Relaxed structures: Im-3m Ta(111) on I41/a BaMoO4(001)

5 cells of Ta(111) on 3 of BaMoO4(001), with [1-21] along [110]; the film is strained by +1.8% and −2.1% in the plane and +0.2% along its normal. The learned potential PET-MAD placed the film on the substrate, for up to three pairs of terminations. DFT then relaxed up to 6 Å on each side of the interface, with the rest of the substrate held and the rest of the film rigid, and the same atoms of each slab alone.

The strained slab of Im-3m Ta(111) alone (Ta65), relaxed in r2SCAN+rVV10:
65
Lattice="5.5882 5.5882 0 -11.1764 5.5882 0 0 0 24" pbc="T T F"
Ta -5.65 3.243 6.609
Ta -1.179 4.361 6.609
Ta 3.291 5.479 6.609
Ta -9.003 6.596 6.609
Ta -4.532 7.714 6.609
Ta -0.439 1.764 7.323
Ta -3.792 5.117 7.323
Ta 0.679 6.235 7.323
Ta -7.145 8.47 7.323
Ta -2.674 9.588 7.323
Ta -3.052 2.516 8.098
Ta 1.419 3.634 8.098
Ta -6.405 5.869 8.098
Ta -1.934 6.987 8.098
Ta -5.287 10.34 8.098
Ta -5.642 3.273 9.203
Ta -1.172 4.391 9.203
Ta 3.299 5.508 9.203
Ta -8.995 6.626 9.203
Ta -4.525 7.744 9.203
Ta -0.422 1.789 10.105
Ta -3.775 5.142 10.105
Ta 0.696 6.259 10.105
Ta -7.128 8.495 10.105
Ta -2.657 9.612 10.105
Ta -3.019 2.53 11.03
Ta 1.452 3.648 11.03
Ta -6.372 5.883 11.03
Ta -1.901 7.001 11.03
Ta -5.254 10.354 11.03
Ta -5.62 3.271 11.995
Ta -1.149 4.388 11.995
Ta 3.321 5.506 11.995
Ta -8.973 6.624 11.995
Ta -4.502 7.741 11.995
Ta -0.397 1.786 12.951
Ta -3.75 5.139 12.951
Ta 0.721 6.257 12.951
Ta -7.103 8.492 12.951
Ta -2.632 9.61 12.951
Ta -3.001 2.533 13.914
Ta 1.47 3.651 13.914
Ta -6.354 5.886 13.914
Ta -1.883 7.004 13.914
Ta -5.236 10.357 13.914
Ta -5.6 3.286 14.815
Ta -1.129 4.404 14.815
Ta 3.341 5.522 14.815
Ta -8.953 6.639 14.815
Ta -4.482 7.757 14.815
Ta -0.379 1.797 15.928
Ta -3.732 5.15 15.928
Ta 0.738 6.267 15.928
Ta -7.085 8.502 15.928
Ta -2.614 9.62 15.928
Ta -2.981 2.547 16.674
Ta 1.49 3.664 16.674
Ta -6.333 5.899 16.674
Ta -1.863 7.017 16.674
Ta -5.216 10.37 16.674
Ta -5.579 3.304 17.419
Ta -1.109 4.422 17.419
Ta 3.362 5.539 17.419
Ta -8.932 6.657 17.419
Ta -4.462 7.774 17.419
